Relaxed structures: Sn(100) on HfSiO4(101) (zircon structure)

The metal film is strained to fit the substrate, and the learned potential PET-MAD placed it. DFT then relaxed the substrate's upper half and the film's two nearest planes, with the rest of the film rigid.

The strained film alone (40 Sn atoms), relaxed in r2SCAN+rVV10:
40
Lattice="5.5184 0 0 0.684 15.8336 0 0 0 30.0006" pbc="T T F"
Sn 4.613 10.742 15.116
Sn 4.216 1.249 15.499
Sn 1.713 6.296 15.499
Sn 2.129 15.761 15.532
Sn 1.581 3.119 15.612
Sn 4.352 4.441 15.585
Sn 4.479 7.627 15.634
Sn 2.01 12.61 15.616
Sn 1.838 9.48 15.662
Sn 4.777 13.908 15.655
Sn 4.672 11.016 18.165
Sn 1.662 5.996 18.44
Sn 4.26 1.515 18.451
Sn 1.526 2.825 18.534
Sn 4.397 4.702 18.518
Sn 2.077 15.489 18.471
Sn 4.527 7.873 18.551
Sn 1.791 9.147 18.57
Sn 1.942 12.309 18.551
Sn 4.814 14.181 18.569
Sn 1.43 0.203 21.482
Sn 4.224 0.994 21.482
Sn 1.567 3.369 21.482
Sn 4.36 4.161 21.482
Sn 1.704 6.536 21.482
Sn 4.497 7.328 21.482
Sn 1.84 9.703 21.482
Sn 4.634 10.494 21.482
Sn 1.977 12.869 21.482
Sn 4.771 13.661 21.482
Sn 4.258 1.786 24.416
Sn 1.533 2.578 24.416
Sn 4.395 4.953 24.416
Sn 1.67 5.744 24.416
Sn 4.531 8.119 24.416
Sn 1.806 8.911 24.416
Sn 4.668 11.286 24.416
Sn 1.943 12.078 24.416
Sn 4.805 14.453 24.416
Sn 2.08 15.245 24.416

The substrate's slab alone (12 Hf, 48 O and 12 Si atoms), relaxed in r2SCAN+rVV10:
72
Lattice="5.5184 0 0 0.684 15.8336 0 0 0 30.0006" pbc="T T F"
O 4.933 0.012 5.5
O 1.772 3.197 5.501
O 3.321 5.29 5.5
O 5.679 8.475 5.501
O 1.71 10.568 5.5
O 4.067 13.753 5.501
Hf 0.787 1.461 5.626
Hf 4.694 6.739 5.626
Hf 3.083 12.017 5.626
O 4.683 2.662 5.895
O 3.071 7.94 5.895
O 1.46 13.218 5.895
Si 2.073 4.594 6.246
Si 0.461 9.872 6.246
Si 4.369 15.15 6.246
O 2.343 0.309 6.289
O 0.731 5.587 6.289
O 4.638 10.865 6.289
Si 4.738 2.62 7.476
Si 3.127 7.898 7.476
Si 1.516 13.176 7.476
O 0.556 1.631 7.64
O 4.463 6.909 7.64
O 2.851 12.187 7.64
O 2.191 4.507 7.919
O 0.579 9.785 7.919
O 4.486 15.063 7.919
O 3.47 2.039 8.279
O 4.924 4.003 8.279
O 1.858 7.317 8.279
O 3.313 9.281 8.279
O 5.765 12.595 8.279
O 1.701 14.559 8.279
Hf 2.064 0.515 8.593
Hf 0.452 5.793 8.593
Hf 4.359 11.071 8.593
Hf 3.125 3.814 9.654
Hf 1.514 9.092 9.654
Hf 5.421 14.37 9.654
O 0.3 0.299 9.977
O 1.755 2.265 9.977
O 4.207 5.577 9.977
O 5.662 7.543 9.977
O 2.595 10.855 9.977
O 4.05 12.821 9.977
O 1.421 5.075 10.364
O 5.328 10.353 10.364
O 3.717 15.631 10.363
O 4.656 2.681 10.62
O 3.045 7.959 10.62
O 1.433 13.237 10.62
Si 0.475 1.691 10.771
Si 4.382 6.969 10.771
Si 2.771 12.246 10.771
O 2.875 3.998 11.986
Si 1.54 4.987 12.047
O 1.264 9.276 11.986
Si 5.446 10.265 12.047
O 5.171 14.554 11.986
Si 3.835 15.543 12.047
O 0.538 1.644 12.353
O 4.445 6.921 12.353
O 2.834 12.199 12.353
Hf 4.435 2.844 12.629
Hf 2.824 8.122 12.629
Hf 1.212 13.4 12.629
O 3.449 1.109 12.782
O 0.287 4.293 12.782
O 1.838 6.387 12.782
O 4.194 9.571 12.782
O 5.745 11.665 12.782
O 2.583 14.849 12.782

The strained film alone (40 Sn atoms), relaxed in r2SCAN+rVV10:
40
Lattice="5.5184 0 0 0.684 15.8336 0 0 0 30.0006" pbc="T T F"
Sn 4.519 1.274 15.038
Sn 1.882 3.093 15.038
Sn 4.656 4.441 15.038
Sn 2.018 6.26 15.038
Sn 4.793 7.607 15.038
Sn 2.155 9.426 15.038
Sn 4.93 10.774 15.038
Sn 2.292 12.593 15.038
Sn 5.067 13.941 15.038
Sn 2.429 15.76 15.038
Sn 4.568 1.52 17.963
Sn 1.839 2.846 17.964
Sn 4.705 4.687 17.963
Sn 1.976 6.012 17.964
Sn 4.842 7.854 17.963
Sn 2.113 9.179 17.964
Sn 4.979 11.021 17.963
Sn 2.25 12.346 17.964
Sn 5.116 14.187 17.963
Sn 2.386 15.512 17.964
Sn 1.737 0.202 20.943
Sn 4.531 0.994 20.943
Sn 1.874 3.369 20.943
Sn 4.668 4.16 20.943
Sn 2.011 6.535 20.943
Sn 4.805 7.327 20.943
Sn 2.148 9.702 20.943
Sn 4.941 10.494 20.943
Sn 2.285 12.869 20.943
Sn 5.078 13.661 20.943
Sn 4.565 1.785 23.877
Sn 1.84 2.577 23.877
Sn 4.702 4.952 23.877
Sn 1.977 5.744 23.877
Sn 4.839 8.119 23.877
Sn 2.114 8.91 23.877
Sn 4.976 11.285 23.877
Sn 2.251 12.077 23.877
Sn 5.112 14.452 23.877
Sn 2.387 15.244 23.877
